Relaxed structures: AlOCl on SiH

In the stack, the two sheets are strained by up to about 3% to share a cell.

The stack (Al26Cl26H24O26Si24), relaxed in r2SCAN+rVV10:
126
Lattice="11.4218 0 0 0.0109 13.2061 0 0 0 25.4073" pbc="T T F"
H 0 0 6.991
H 3.808 0.001 6.992
H 7.614 0 6.991
H 1.907 3.302 6.992
H 5.714 3.302 6.992
H 9.521 3.302 6.992
H 0.005 6.603 6.992
H 3.813 6.603 6.993
H 7.62 6.603 6.992
H 1.912 9.905 6.991
H 5.719 9.904 6.991
H 9.526 9.904 6.99
Si 0 0.001 8.482
Si 3.807 0.001 8.483
Si 7.614 0 8.482
Si 1.907 3.302 8.483
Si 5.714 3.302 8.484
Si 9.521 3.302 8.483
Si 0.005 6.604 8.484
Si 3.812 6.604 8.485
Si 7.619 6.603 8.484
Si 1.912 9.905 8.483
Si 5.719 9.905 8.482
Si 9.525 9.905 8.481
Si 0.003 2.201 9.226
Si 3.81 2.201 9.229
Si 7.617 2.2 9.227
Si 1.908 5.502 9.229
Si 5.716 5.501 9.23
Si 9.523 5.502 9.228
Si 0.006 8.805 9.225
Si 3.814 8.805 9.228
Si 7.621 8.804 9.227
Si 1.914 12.106 9.224
Si 5.721 12.104 9.226
Si 9.528 12.104 9.221
H 0.006 2.201 10.715
H 3.812 2.202 10.72
H 7.619 2.198 10.718
H 1.908 5.504 10.721
H 5.715 5.502 10.723
H 9.522 5.502 10.72
H 3.813 8.806 10.72
H 7.618 8.802 10.717
H 11.425 8.807 10.714
H 1.915 12.109 10.713
H 5.721 12.103 10.717
H 9.528 12.103 10.709
Cl 6.023 0.173 13.431
Cl 2.506 1.183 13.429
Cl 10.411 2.202 13.435
Cl 6.9 3.222 13.432
Cl 3.387 4.231 13.429
Cl 11.297 5.248 13.43
Cl 7.782 6.269 13.428
Cl 4.272 7.277 13.43
Cl 0.762 8.294 13.436
Cl 8.669 9.318 13.433
Cl 5.151 10.328 13.428
Cl 1.636 11.34 13.436
Cl 9.546 12.363 13.443
Al 9.975 0.679 15.105
Al 6.462 1.694 15.1
Al 2.948 2.709 15.1
Al 10.856 3.726 15.101
Al 7.342 4.742 15.1
Al 3.829 5.756 15.1
Al 0.316 6.772 15.101
Al 8.224 7.788 15.101
Al 4.709 8.804 15.1
Al 1.196 9.82 15.103
Al 9.105 10.836 15.104
Al 5.591 11.852 15.1
Al 2.078 12.868 15.101
O 0.311 0.17 15.533
O 8.218 1.185 15.533
O 4.705 2.202 15.533
O 1.191 3.218 15.531
O 9.099 4.234 15.533
O 5.586 5.249 15.532
O 2.072 6.265 15.532
O 9.981 7.28 15.532
O 6.467 8.297 15.532
O 2.953 9.312 15.533
O 10.862 10.329 15.533
O 7.348 11.345 15.533
O 3.834 12.36 15.532
O 6.021 0.17 16.292
O 2.508 1.186 16.291
O 10.415 2.201 16.293
O 6.902 3.217 16.292
O 3.388 4.233 16.292
O 11.297 5.249 16.291
O 7.783 6.266 16.291
O 4.269 7.281 16.292
O 0.755 8.296 16.293
O 8.665 9.313 16.292
O 5.15 10.328 16.291
O 1.637 11.345 16.294
O 9.546 12.36 16.296
Al 4.264 0.678 16.724
Al 0.751 1.694 16.723
Al 8.658 2.709 16.724
Al 5.145 3.726 16.723
Al 1.632 4.741 16.723
Al 9.54 5.757 16.723
Al 6.026 6.773 16.723
Al 2.512 7.789 16.723
Al 10.421 8.805 16.724
Al 6.907 9.821 16.722
Al 3.394 10.836 16.724
Al 11.302 11.852 16.724
Al 7.788 12.868 16.723
Cl 0.31 0.169 18.391
Cl 8.22 1.186 18.392
Cl 4.704 2.202 18.392
Cl 1.191 3.218 18.391
Cl 9.098 4.234 18.392
Cl 5.586 5.249 18.391
Cl 2.071 6.266 18.391
Cl 9.98 7.281 18.392
Cl 6.468 8.297 18.391
Cl 2.953 9.312 18.392
Cl 10.863 10.328 18.391
Cl 7.348 11.345 18.391
Cl 3.836 12.361 18.392
